Relaxed crystal structures

ScMg5 (Cmmm), relaxed in r2SCAN:
{"group": "Cmmm", "cell": {"a": 3.932, "b": 14.374, "c": 4.832}, "sites": [["Sc", "2a", 0, 0, 0], ["Mg", "2c", 0.5, 0, 0.5], ["Mg", "4i", 0, 0.3312, 0], ["Mg", "4j", 0, 0.1635, 0.5]]}

CaMg8 (I4/mmm), relaxed in r2SCAN:
{"group": "I4/mmm", "cell": {"a": 9.697, "c": 4.676}, "sites": [["Ca", "2a", 0, 0, 0], ["Mg", "8h", 0.3257, 0.3257, 0], ["Mg", "8i", 0.3409, 0, 0]]}

Mg4Ni (I4/m), relaxed in r2SCAN:
{"group": "I4/m", "cell": {"a": 7.66, "c": 3.168}, "sites": [["Mg", "8h", 0.2334, 0.4237, 0], ["Ni", "2a", 0, 0, 0]]}

Mg4Ni (P4/nbm), relaxed in r2SCAN:
{"group": "P4/nbm", "origin": 1, "cell": {"a": 6.036, "c": 5.564}, "sites": [["Ni", "2a", 0, 0, 0], ["Mg", "8m", 0.1758, 0.6758, 0.2451]]}

Mg4Ni (I4/m), relaxed in revTPSS:
{"group": "I4/m", "cell": {"a": 7.68, "c": 3.153}, "sites": [["Mg", "8h", 0.2338, 0.424, 0], ["Ni", "2a", 0, 0, 0]]}

Mg2B (P-3m1), relaxed in r2SCAN:
{"group": "P-3m1", "cell": {"a": 3.142, "c": 11.108}, "sites": [["Mg", "2c", 0, 0, 0.1482], ["Mg", "2d", "1/3", "2/3", 0.3836], ["B", "2d", "1/3", "2/3", 0.0014]]}
